Relaxed point defects in Ta3Si (P42/n)

Each is one defect in a periodic cell, named by the atoms that it adds and removes. Nearby atoms may have rearranged, and its site needn't be the most stable one. Unless it was free, the lattice is the bulk crystal's, which may come from another functional.

Ru in place of one Si atom (RuSi15Ta48), relaxed in r2SCAN:
64
Lattice="0 0 10.3873 0 -10.1682 -5.1936 10.1682 0 5.1936" pbc="T T T"
Ta 2.747 -9.091 -2.714
Ru 0.519 -7.824 -2.598
Ta 5.456 -9.542 -1.226
Si 2.846 -9.713 -0.155
Si 2.24 -5.531 -0.135
Ta 1.042 -7.814 0.113
Ta 4.027 -7.433 0.12
Ta 3.418 -3.55 1.15
Ta 0.369 -4.435 1.239
Ta 1.676 -1.509 1.168
Ta 9.513 -9.812 1.377
Ta 5.706 -5.45 1.373
Ta 6.568 -8.523 1.454
Ta 8.584 -6.772 1.472
Si 5.541 -2.842 2.442
Ta 2.751 -9.105 2.468
Ta 2.347 -6.134 2.494
Si 0.459 -7.938 2.73
Ta 7.802 -4.023 2.73
Si 4.626 -7.302 2.77
Ta 3.56 -1.672 3.736
Ta 4.439 -4.702 3.83
Ta 1.511 -3.418 3.758
Ta 0.657 -0.405 3.825
Ta 5.452 -9.526 3.976
Ta 8.514 -8.63 4.04
Ta 9.797 -5.684 3.974
Ta 6.77 -6.591 4.052
Si 2.853 -9.716 5.033
Si 2.224 -5.544 5.044
Ta 6.141 -2.733 5.065
Ta 9.118 -2.341 5.067
Ta 1.053 -7.832 5.25
Ta 4.025 -7.433 5.332
Si 7.938 -4.608 5.366
Si 7.312 -0.462 5.352
Ta 3.416 -3.562 6.341
Ta 1.677 -1.533 6.337
Ta 4.707 -0.652 6.419
Ta 9.55 -9.812 6.543
Ta 0.356 -4.504 6.462
Ta 6.624 -8.5 6.648
Ta 8.662 -6.739 6.641
Ta 5.741 -5.449 6.57
Si 5.548 -2.85 7.632
Si 9.704 -2.234 7.635
Ta 2.429 -6.12 7.706
Ta 7.815 -4.021 7.939
Ta 7.435 -1.053 7.933
Si 4.667 -7.324 7.955
Ta 1.54 -3.415 8.94
Ta 3.573 -1.667 8.929
Ta 4.47 -4.699 9.035
Ta 0.644 -0.373 9.017
Ta 8.499 -8.66 9.231
Ta 9.794 -5.727 9.17
Ta 6.767 -6.601 9.251
Ta 6.146 -2.726 10.267
Ta 9.113 -2.362 10.263
Si 7.33 -0.451 10.541
Si 7.934 -4.627 10.559
Ta 4.722 -0.63 11.617
Si 9.721 -2.249 12.828
Ta 7.447 -1.06 13.103
